Tetragonal MnCo2Al5 from first principles

This crystal was modelled from HfCo2Al5 (I4/mmm; itself a constructed crystal) by replacing Hf by Mn.

PBEsol: plane-wave DFT (VASP), gave the structure
PET-OMat-S: machine-learned potential, relaxed for itself
r2SCAN: meta-GGA DFT (GPAW), at the PBEsol geometry

Computing times, on virtual CPUs of a shared Intel Xeon server
Method | k-points | One run
PBEsol (VASP) | 10×10×10 | not given
r2SCAN (GPAW) | 10×10×10 | 36 min on 8 CPUs
PET-OMat-S | n/a | under 1 s on 1 CPU
PBEsol+DMFT (w2dynamics) | 10×10×10 | not given
One run is the wall time to compute the 8-atom cell from scratch, at fixed geometry with those k-points, plus any analysis of its bands, orbitals and charges, which differs between methods. DMFT's k-points and times are for primitive cells, which can have fewer atoms, and one run covers its bands and all the iterations of its loop.

The formation energy's elemental references include antiferromagnetic fcc Mn. The density of states is a broadened average over interpolated bands, and can be 20% or more from the value at the Fermi level itself. Bulk MnCo2Al5 was computed with parallel spins. At its relaxed geometry under PBEsol, the lower of two antiparallel starts ends within 15 meV per magnetic atom, so the true order is left open.

The crystal is tetragonal (I4/mmm). Its primitive cell in extended XYZ format, in Å:
8
Lattice="0 -3.8478 0 -3.8478 0 0 1.9239 -1.9239 -6.8734" pbc="T T T"
Al -1.924 -1.924 0
Al -1.924 -3.848 -4.922
Al 0 -1.924 -1.952
Al 0 -1.924 -4.922
Al -1.924 -3.848 -1.952
Co -1.924 -1.924 -3.478
Co 0 -3.848 -3.395
Mn 0 0 0

Formation energy (eV/atom): PBEsol gives −0.387, PET-OMat-S gives −0.383
Spin moment per atom (μB): PBEsol gives 0.23, r2SCAN gives 0.20
Volume per atom (Å³): PBEsol gives 12.72, PET-OMat-S gives 13.12
Bulk modulus (GPa): PET-OMat-S gives 130
Density of states at E_F (states/eV per atom): PBEsol gives 0.42, r2SCAN gives 0.28

It has no band gap in PBEsol, and the states at the Fermi level are mainly Co d and Mn d. Dynamical mean-field theory (PBEsol+DMFT in w2dynamics; U = 7.3 eV and J = 0.88 eV on Co d; U = 6 eV and J = 0.76 eV on Mn d) describes the paramagnet at 600 K. Such results depend on U and J. The paramagnet is a bad metal, in which d electrons of Mn scatter too strongly to form quasiparticles, so it has no mass enhancement. It has unscreened d moments of up to 2.0 μB.

At 0 K, PET-OMat-S finds no imaginary vibration in a supercell of 32 atoms.